Relaxed structures: Al0.4375Ga0.5625N/AlN on Al0.4375Ga0.5625N(0001)

Each layer is strained to the substrate's lattice, and an alloy is one quasirandom cell.

A superlattice of the two layers (Al36Ga12N48), relaxed in r2SCAN:
96
Lattice="6.294 0 0 -3.147 5.4508 0 0 0 30.0747" pbc="T T T"
N 3.185 3.656 0.647
N 1.538 0.885 0.667
N 4.756 0.929 0.655
N -0.037 3.615 0.672
Al 0.005 1.818 1.272
Ga 3.144 1.818 1.271
Al -1.573 4.544 1.279
Ga 1.575 4.54 1.274
N 0.035 1.835 3.179
N 3.113 1.837 3.226
N -1.575 4.544 3.195
N 1.576 4.504 3.234
Al 1.572 0.906 3.792
Ga 4.722 0.913 3.81
Al -0.006 3.632 3.782
Al 3.154 3.634 3.801
N 1.609 0.926 5.699
N -0.003 3.635 5.678
N 3.149 3.594 5.701
N 4.686 0.928 5.769
Ga 0.008 1.82 6.339
Al 3.138 1.823 6.344
Ga -1.575 4.542 6.337
Ga 1.575 4.532 6.346
N 0.004 1.821 8.29
N 3.14 1.858 8.259
N -1.607 4.524 8.301
N 1.604 4.519 8.317
Ga 1.577 0.908 8.921
Ga 4.715 0.913 8.907
Ga -0.006 3.636 8.931
Al 3.15 3.63 8.908
N 3.187 3.653 10.812
N 1.541 0.887 10.892
N 4.754 0.931 10.874
N -0.037 3.615 10.899
Al 0.006 1.82 11.478
Ga 3.145 1.825 11.475
Al -1.578 4.54 11.477
Ga 1.581 4.537 11.469
N 0.037 1.837 13.38
N 3.113 1.841 13.434
N -1.577 4.541 13.395
N 1.578 4.501 13.431
Al 1.569 0.904 13.991
Ga 4.727 0.912 14.007
Al -0.005 3.632 13.989
Al 3.154 3.638 14.008
N 1.571 0.907 15.896
N -0.002 3.632 15.894
N 3.15 3.635 15.906
N 4.723 0.91 15.962
Al 0.007 1.821 16.491
Al 3.14 1.82 16.487
Al -1.572 4.543 16.482
Al 1.572 4.535 16.487
N 0.004 1.819 18.385
N 3.143 1.818 18.383
N -1.572 4.543 18.38
N 1.573 4.538 18.383
Al 1.574 0.908 18.959
Al 4.72 0.908 18.951
Al 0 3.634 18.96
Al 3.147 3.634 18.957
N 4.72 0.908 20.85
N 1.574 0.907 20.854
N -0.001 3.634 20.854
N 3.148 3.634 20.853
Al -0.001 1.816 21.427
Al 3.148 1.817 21.427
Al -1.574 4.542 21.429
Al 1.574 4.543 21.427
N -0.001 1.816 23.323
N 3.147 1.817 23.323
N -1.574 4.542 23.325
N 1.574 4.542 23.323
Al 1.573 0.908 23.897
Al 4.72 0.908 23.9
Al 0 3.633 23.897
Al 3.146 3.633 23.9
N 1.574 0.909 25.792
N 4.72 0.908 25.797
N 0.001 3.633 25.791
N 3.146 3.633 25.797
Al 0.001 1.818 26.367
Al 3.146 1.816 26.371
Al -1.572 4.543 26.365
Al 1.572 4.541 26.371
N 0.002 1.818 28.261
N 3.145 1.815 28.269
N -1.571 4.543 28.258
N 1.57 4.541 28.269
Al 1.57 0.905 28.842
Al 4.724 0.91 28.836
Al -0.005 3.632 28.843
Al 3.151 3.636 28.832

A superlattice of the two layers (Al35Ga13N48), relaxed in r2SCAN:
96
Lattice="6.294 0 0 -3.147 5.4508 0 0 0 30.0747" pbc="T T T"
N 3.112 1.836 0.644
N 0.034 1.834 0.656
N -1.575 4.543 0.671
N 1.576 4.504 0.652
Al 1.578 0.909 1.248
Al 0 3.635 1.238
Al 3.147 3.63 1.245
Ga 4.716 0.909 1.259
N 0.001 3.637 3.13
N 3.147 3.592 3.146
N 1.612 0.927 3.15
N 4.684 0.926 3.216
Ga 0.008 1.82 3.783
Al 3.139 1.824 3.794
Ga -1.576 4.541 3.781
Ga 1.577 4.532 3.798
N 0.004 1.821 5.734
N 3.141 1.859 5.706
N -1.607 4.524 5.745
N 1.605 4.518 5.765
Ga 1.577 0.907 6.364
Ga 4.715 0.914 6.351
Ga -0.006 3.636 6.378
Al 3.151 3.63 6.354
N 1.541 0.887 8.333
N 4.755 0.931 8.316
N -0.036 3.615 8.345
N 3.187 3.654 8.255
Al 0.006 1.818 8.921
Ga 3.145 1.825 8.913
Al -1.579 4.541 8.92
Ga 1.583 4.538 8.911
N 0.036 1.834 10.822
N -1.579 4.543 10.835
N 3.113 1.841 10.867
N 1.581 4.503 10.873
Al 1.572 0.906 11.43
Ga 4.724 0.913 11.447
Al -0.005 3.632 11.418
Al 3.155 3.635 11.447
N 1.607 0.927 13.336
N -0.003 3.633 13.313
N 3.15 3.594 13.346
N 4.688 0.93 13.403
Ga 0.008 1.82 13.984
Al 3.139 1.82 13.979
Ga -1.573 4.543 13.977
Ga 1.573 4.534 13.98
N 0.003 1.819 15.948
N 3.142 1.818 15.89
N -1.573 4.542 15.943
N 1.572 4.539 15.946
Al 1.579 0.911 16.498
Al 4.714 0.912 16.49
Al -0.001 3.634 16.508
Al 3.146 3.627 16.496
N 1.576 0.909 18.393
N 4.717 0.91 18.388
N -0.001 3.634 18.399
N 3.147 3.631 18.392
Al -0.001 1.816 18.965
Al 3.147 1.817 18.971
Al -1.575 4.542 18.967
Al 1.574 4.543 18.965
N -0.001 1.816 20.86
N 3.147 1.817 20.863
N -1.575 4.542 20.861
N 1.574 4.543 20.86
Al 1.573 0.908 21.436
Al 4.72 0.908 21.436
Al 0 3.633 21.433
Al 3.146 3.634 21.436
N 1.573 0.908 23.33
N 4.721 0.908 23.329
N 0 3.633 23.328
N 3.146 3.634 23.329
Al 0 1.817 23.903
Al 3.147 1.816 23.902
Al -1.573 4.542 23.902
Al 1.573 4.542 23.903
N -0.001 1.817 25.797
N 3.147 1.816 25.797
N -1.573 4.542 25.794
N 1.573 4.542 25.797
Al 1.573 0.907 26.368
Al 4.721 0.908 26.371
Al -0.001 3.634 26.37
Al 3.148 3.634 26.367
N 1.573 0.906 28.26
N 4.721 0.908 28.267
N -0.002 3.634 28.265
N 3.149 3.635 28.26
Al 0.003 1.816 28.837
Al 3.144 1.818 28.829
Al -1.575 4.543 28.844
Al 1.575 4.54 28.834
